Relaxed structures: C2/m Sr2Ru3O10(10-1) on Cmcm YGe3(010)

1 cell of Sr2Ru3O10(10-1) on 4 of YGe3(010), with [010] along [101]; the film is strained by +1.4% and −2.6% in the plane and +0.1% along its normal. The learned potential PET-MAD placed the film on the substrate, for up to three pairs of terminations. DFT then relaxed up to 6 Å on each side of the interface, with the rest of the substrate held and the rest of the film rigid, and the same atoms of each slab alone.

The interface (48 Ge, 40 O, 12 Ru, 8 Sr and 16 Y atoms), relaxed in r2SCAN+rVV10:
124
Lattice="3.8862 3.9983 0 -7.7725 7.9966 0 0 0 46.08" pbc="T T F"
Ge 0.968 1.999 7.066
Ge -0.97 3.998 7.096
Ge 2.916 3.998 7.096
Ge -2.919 5.997 7.066
Ge 0.968 5.997 7.066
Ge -4.856 7.997 7.096
Ge -0.97 7.997 7.096
Ge -2.919 9.995 7.066
Ge 0.975 2.006 9.552
Ge -0.981 3.996 9.599
Ge 2.905 3.996 9.599
Ge -2.911 6.005 9.552
Ge 0.975 6.005 9.552
Ge -4.867 7.995 9.599
Ge -0.981 7.995 9.599
Ge -2.911 10.003 9.552
Y -0.972 1.999 11.861
Y -4.858 5.997 11.861
Y -0.972 5.997 11.861
Y -4.858 9.996 11.861
Ge -2.915 3.998 12.825
Ge 0.972 3.998 12.825
Ge -6.801 7.997 12.825
Ge -2.915 7.997 12.825
Ge -0.972 3.998 14.422
Ge 2.915 3.998 14.422
Ge -4.858 7.997 14.422
Ge -0.972 7.997 14.422
Y 0.972 1.999 15.385
Y -2.915 5.997 15.385
Y 0.972 5.997 15.385
Y -2.915 9.996 15.385
Ge -2.915 3.998 17.628
Ge 0.972 3.998 17.628
Ge -6.801 7.997 17.628
Ge -2.915 7.997 17.628
Ge -0.972 1.999 17.673
Ge -4.858 5.997 17.673
Ge -0.972 5.997 17.673
Ge -4.858 9.996 17.673
Ge -0.972 1.999 20.142
Ge -2.915 3.998 20.096
Ge 0.972 3.998 20.096
Ge -4.858 5.997 20.142
Ge -0.972 5.997 20.142
Ge -6.801 7.997 20.096
Ge -2.915 7.997 20.096
Ge -4.858 9.996 20.142
Y -0.953 3.974 22.375
Y 2.911 4.007 22.418
Y -4.896 8.037 22.369
Y -0.944 8 22.385
Ge -2.891 5.997 23.196
Ge -2.986 9.969 23.413
Ge 0.935 2.016 23.497
Ge 1.035 6.01 23.451
Ge -4.801 6.055 24.721
Ge -1.014 6.014 24.794
Ge -0.935 2.129 25.112
Ge -4.954 10.13 25.058
Y -6.614 7.844 25.888
Y -3.08 4.219 26.229
Y 1.008 4.309 26.644
Y -3.086 8.305 27.045
O -2.524 6.108 27.211
O -0.955 8.53 27.326
O 0.567 6.267 27.427
O -3.427 10.47 27.714
O -5.23 8.106 27.896
O 0.429 2.431 28.226
Ru -5.387 10.109 28.17
O 2.436 4.194 28.32
Ru -7.198 8.445 28.335
Ru -1.129 6.866 28.516
O -2.612 7.965 29.202
Sr -1.687 2.418 29.343
Sr -4.184 6.037 29.415
O -1.598 5.44 29.597
O 0.109 7.66 29.722
O -7.222 7.588 30.099
O -5.414 9.838 30.216
O 0.689 5.427 31.143
O -1.527 3.609 31.32
O -4.985 7.303 31.315
Ru -6.277 8.569 31.433
Ru -1.251 5.505 31.524
Ru 0.442 7.358 31.604
Sr -3.098 9.144 31.56
O 0.085 1.649 31.916
O -3.209 5.27 31.881
O -1.454 7.379 31.948
Sr 2.251 3.696 31.983
O -7.129 7.347 32.87
O -5.212 9.353 32.892
O -0.981 5.014 33.382
O 0.94 7.023 33.396
O -4.68 6.892 34.018
O -2.923 9.062 34.113
O 1.514 4.543 34.158
Sr -0.395 2.458 34.404
Ru 0.238 5.764 34.649
Ru -6.509 6.875 34.683
Ru -4.721 8.711 34.694
Sr -3.129 5.179 34.769
O -4.466 10.558 35.208
O -0.988 6.965 35.296
O -6.584 8.733 35.264
O -2.377 2.514 35.963
O -0.477 4.472 35.953
O -5.985 6.198 36.377
O -4.072 8.196 36.401
O -3.654 5.84 37.217
Sr -1.707 7.798 37.49
O -0.249 2.351 37.727
Sr -4.253 10.325 37.739
Ru -0.108 4.253 37.768
Ru 1.741 6.132 37.779
O 1.822 4.207 37.888
Ru -4.868 7.01 37.918
O -6.142 8.234 37.902
O -1.9 3.945 38.323
O -0.086 6.085 38.394
O -1.85 9.85 38.949
O -3.748 7.906 38.965

The strained slab of C2/m Sr2Ru3O10(10-1) alone (40 O, 12 Ru and 8 Sr atoms), relaxed in r2SCAN+rVV10:
60
Lattice="3.8862 3.9983 0 -7.7725 7.9966 0 0 0 25.6" pbc="T T F"
O -4.419 4.661 6.962
O -2.453 6.561 6.984
O -4.548 10.685 7.319
O -6.189 8.378 7.711
O -0.216 2.162 7.967
O 0.001 6.343 8.026
Ru -1.358 7.487 7.996
Ru 3.575 4.278 8.24
Ru 1.671 2.26 8.263
Sr -1.949 4.129 8.285
Sr -4.533 6.7 8.443
O 1.644 4.183 8.459
O -2.581 8.71 8.665
O -2.146 6.309 9.516
O -4.17 4.299 9.571
O -5.653 9.983 10.002
O -3.89 11.892 9.985
O -5.279 7.476 10.634
O -1.782 3.943 10.733
O 0.345 5.765 10.694
Sr -3.101 9.322 11.158
Ru -1.505 5.803 11.267
Ru 0.257 7.607 11.276
Ru -6.445 8.689 11.332
Sr 1.915 4.036 11.5
O 0.016 1.932 11.662
O -3.331 5.447 11.825
O -1.571 7.612 11.928
O -7.184 7.458 12.549
O -5.267 9.464 12.571
O -3.001 3.136 13.075
O -1.036 5.125 13.06
O -4.735 7.003 13.696
O 1.459 4.654 13.837
O -2.978 9.174 13.792
Sr -0.449 2.569 14.082
Ru 0.183 5.876 14.328
Sr -3.184 5.291 14.448
Ru -6.564 6.986 14.362
Ru -4.776 8.822 14.373
O -6.639 8.845 14.943
O -4.521 10.67 14.887
O -1.043 7.077 14.975
O -2.432 2.625 15.642
O -0.532 4.583 15.632
O -6.04 6.31 16.056
O -4.127 8.307 16.079
O -3.708 5.952 16.895
Sr -1.762 7.909 17.168
O -0.304 2.463 17.405
Ru -0.162 4.364 17.447
Sr -4.308 10.436 17.417
Ru 1.686 6.243 17.458
O 1.767 4.318 17.567
Ru -4.923 7.121 17.596
O -6.197 8.346 17.58
O -1.955 4.056 18.001
O -0.141 6.196 18.072
O -5.791 5.963 18.628
O -3.803 8.018 18.644

The interface (48 Ge, 40 O, 12 Ru, 8 Sr and 16 Y atoms), relaxed in r2SCAN+rVV10:
124
Lattice="3.8862 3.9983 0 -7.7725 7.9966 0 0 0 46.08" pbc="T T F"
Ge 0.968 1.999 6.828
Ge -2.919 5.997 6.828
Ge 0.968 5.997 6.828
Ge -2.919 9.995 6.828
Ge -0.97 3.998 6.859
Ge 2.916 3.998 6.859
Ge -4.856 7.997 6.859
Ge -0.97 7.997 6.859
Ge 0.975 2.006 9.315
Ge -2.911 6.005 9.315
Ge 0.975 6.005 9.315
Ge -2.911 10.003 9.315
Ge -0.981 3.996 9.362
Ge 2.905 3.996 9.362
Ge -4.867 7.995 9.362
Ge -0.981 7.995 9.362
Y -0.972 1.999 11.624
Y -4.858 5.997 11.624
Y -0.972 5.997 11.624
Y -4.858 9.996 11.624
Ge -2.915 3.998 12.587
Ge 0.972 3.998 12.587
Ge -6.801 7.997 12.587
Ge -2.915 7.997 12.587
Ge -0.972 3.998 14.184
Ge 2.915 3.998 14.184
Ge -4.858 7.997 14.184
Ge -0.972 7.997 14.184
Y 0.972 1.999 15.148
Y -2.915 5.997 15.148
Y 0.972 5.997 15.148
Y -2.915 9.996 15.148
Ge -0.972 1.999 17.436
Ge -2.915 3.998 17.39
Ge 0.972 3.998 17.39
Ge -4.858 5.997 17.436
Ge -0.972 5.997 17.436
Ge -6.801 7.997 17.39
Ge -2.915 7.997 17.39
Ge -4.858 9.996 17.436
Ge -0.972 1.999 19.904
Ge -2.915 3.998 19.859
Ge 0.972 3.998 19.859
Ge -4.858 5.997 19.904
Ge -0.972 5.997 19.904
Ge -6.801 7.997 19.859
Ge -2.915 7.997 19.859
Ge -4.858 9.996 19.904
Y 2.899 4.017 22.135
Y -0.983 4.011 22.154
Y -4.882 7.99 22.155
Y -0.97 7.992 22.162
Ge 0.935 1.986 23.064
Ge -2.979 9.994 23.116
Ge -2.923 6.012 23.157
Ge 1.012 5.995 23.225
Ge -4.941 5.92 24.616
Ge -4.963 10.07 24.616
Ge -0.851 2.121 24.732
Ge -0.972 6.007 24.692
Y -2.934 4.027 25.779
Y -6.791 7.849 26.078
Y -3.206 7.872 26.241
Y 1.215 4.435 26.595
O -3.133 5.764 27.011
O -2.898 9.91 27.14
O -5.056 8.345 27.303
O 3.175 4.082 27.463
O 0.944 6.427 27.471
O -0.561 4.093 27.904
Ru -4.46 10.14 28.412
Ru -2.531 4.262 28.513
Ru -0.75 5.942 28.716
Sr -5 6.313 28.939
O -0.579 7.907 28.894
Sr 0.076 1.693 29.362
O -2.521 5.996 29.469
O -5.18 9.312 29.839
O -3.477 11.249 29.765
O -2.147 3.037 29.958
O -0.387 5.205 30.483
O -2.694 8.861 31.076
O -4.876 7.015 31.207
O -0.264 2.627 31.521
Ru -1.52 3.986 31.557
Ru -4.599 8.856 31.66
Ru -2.869 10.706 31.65
Sr 1.683 4.616 31.827
Sr -0.969 7.233 31.937
O -2.962 4.981 32.033
O -6.466 8.568 32.123
O -4.695 10.714 32.234
O -2.444 2.758 32.951
O -0.528 4.764 32.973
O -6.034 6.432 33.477
O -4.069 8.421 33.462
O 0.053 2.279 34.116
O 1.82 4.45 34.21
O -1.618 7.955 34.282
Sr -3.507 5.802 34.61
Ru -1.793 2.302 34.696
Ru 0.015 4.111 34.745
Ru -2.883 9.195 34.742
Sr -6.184 8.523 34.828
O -1.849 4.13 35.345
O 0.295 5.933 35.279
O -4.107 10.466 35.306
O -3.799 7.946 35.985
O -5.579 5.893 36.13
O -1.299 1.648 36.491
O 0.583 3.524 36.536
O -1.351 7.418 37.021
O -3.252 5.598 37.382
Sr -4.725 11.067 37.574
Ru -3.091 7.551 37.686
O -6.539 9.233 37.687
Sr 0.297 5.753 37.779
Ru -0.208 2.277 37.855
Ru -5.058 5.283 37.893
O -3.146 9.329 38.341
O -4.735 7.02 38.518
O 2.576 5.165 38.842
O -0.36 3.639 38.936
O -0.906 8.275 39.305

The strained slab of C2/m Sr2Ru3O10(10-1) alone (40 O, 12 Ru and 8 Sr atoms), relaxed in r2SCAN+rVV10:
60
Lattice="3.8862 3.9983 0 -7.7725 7.9966 0 0 0 25.6" pbc="T T F"
O -2.779 6.123 6.814
O -5.753 9.807 7.133
O -3.184 10.544 7.062
O -1.637 3.849 7.589
O 0.039 6.141 7.563
Sr -4.944 7.332 8.131
Ru -4.518 10.733 8.143
Ru -1.686 5.802 8.158
Ru -3.36 3.865 8.344
Sr -0.012 2.156 8.385
O 2.185 4.161 8.407
O -1.406 7.601 8.72
O -3.549 5.548 9.089
O -5.029 9.499 9.411
O -7.173 7.52 9.478
O -1.07 5.226 9.902
O -2.895 3.045 9.998
O -0.371 2.83 10.672
O -4.747 7.332 10.715
O -2.582 9.123 10.682
Sr 1.57 4.644 11.131
Ru -1.712 4.005 11.246
Ru -6.58 6.996 11.239
Ru -4.42 9.133 11.283
Sr -1.105 7.304 11.422
O -3.001 5.198 11.764
O -6.302 8.794 11.784
O -4.563 10.949 11.82
O -2.411 2.76 12.511
O -0.495 4.766 12.534
O -6.001 6.434 13.038
O -4.036 8.423 13.023
O 0.086 2.281 13.677
O 1.853 4.452 13.771
O -1.585 7.957 13.843
Sr -3.474 5.804 14.171
Ru -1.76 2.304 14.257
Ru 0.048 4.113 14.306
Ru -2.85 9.197 14.303
Sr -6.15 8.525 14.389
O 0.328 5.935 14.84
O -1.816 4.132 14.905
O -4.074 10.468 14.867
O -3.766 7.948 15.546
O -5.546 5.895 15.691
O -1.266 1.65 16.052
O 0.616 3.526 16.097
O -1.318 7.42 16.581
O -3.219 5.6 16.942
Sr -4.692 11.069 17.135
Ru -3.058 7.552 17.247
O -6.506 9.235 17.247
Sr 0.33 5.755 17.339
Ru -0.175 2.279 17.416
Ru -5.025 5.284 17.453
O -3.113 9.331 17.902
O -4.702 7.021 18.078
O 2.609 5.166 18.402
O -0.326 3.641 18.497
O -0.873 8.277 18.866
